Relaxed point defects in Y2InN (P63/mmc)

Each is one defect in a periodic cell, named by the atoms that it adds and removes. Nearby atoms may have rearranged, and its site needn't be the most stable one. Unless it was free, the lattice is the bulk crystal's, which may come from another functional.

One In vacancy (In13N14Y28), relaxed in r2SCAN:
55
Lattice="-7.0698 -6.1226 0 8.8373 -3.0613 0 0 0 15.6939" pbc="T T T"
N -3.504 -6.134 0.014
N 0.056 -6.088 0.015
N 3.564 -6.108 0.034
N -1.763 -3.028 0.014
N 1.794 -3.04 0.034
N 5.336 -3.041 0.033
Y 0.039 -8.146 1.32
Y -5.278 -5.09 1.32
Y -1.737 -5.084 1.333
Y 0.027 -2.014 1.32
Y 1.769 -5.101 1.377
Y 5.362 -5.1 1.377
Y 3.564 -1.989 1.377
In 1.832 -7.217 3.923
In -1.594 -7.092 3.923
In -3.548 -4.201 3.923
In -0.072 -3.955 3.923
In 7.163 -3.987 3.923
In 1.699 -0.985 3.923
Y 0.039 -8.146 6.525
Y -5.278 -5.09 6.525
Y -1.737 -5.084 6.512
Y 1.769 -5.101 6.468
Y 5.362 -5.1 6.468
Y 0.027 -2.014 6.525
Y 3.564 -1.989 6.468
N -3.504 -6.134 7.831
N 0.056 -6.088 7.831
N 3.564 -6.108 7.811
N -1.763 -3.028 7.831
N 1.794 -3.04 7.812
N 5.336 -3.041 7.812
N -7.039 -6.104 7.87
Y 3.565 -4.063 9.101
Y -1.735 -7.124 9.161
Y 1.808 -7.119 9.179
Y -3.505 -4.066 9.161
Y 0.028 -4.061 9.161
Y 7.09 -4.057 9.179
Y 1.797 -1.013 9.179
In 0.02 -8.113 11.77
In -5.24 -5.087 11.77
In -1.737 -5.083 11.77
In 5.27 -5.097 11.77
In 1.817 -5.025 11.77
In 3.607 -2.07 11.77
In 0.008 -2.048 11.77
Y -1.735 -7.124 14.378
Y 1.808 -7.119 14.361
Y -3.505 -4.066 14.378
Y 0.028 -4.061 14.378
Y 3.565 -4.063 14.438
Y 7.09 -4.057 14.36
Y 1.797 -1.013 14.36
N -7.039 -6.104 15.669
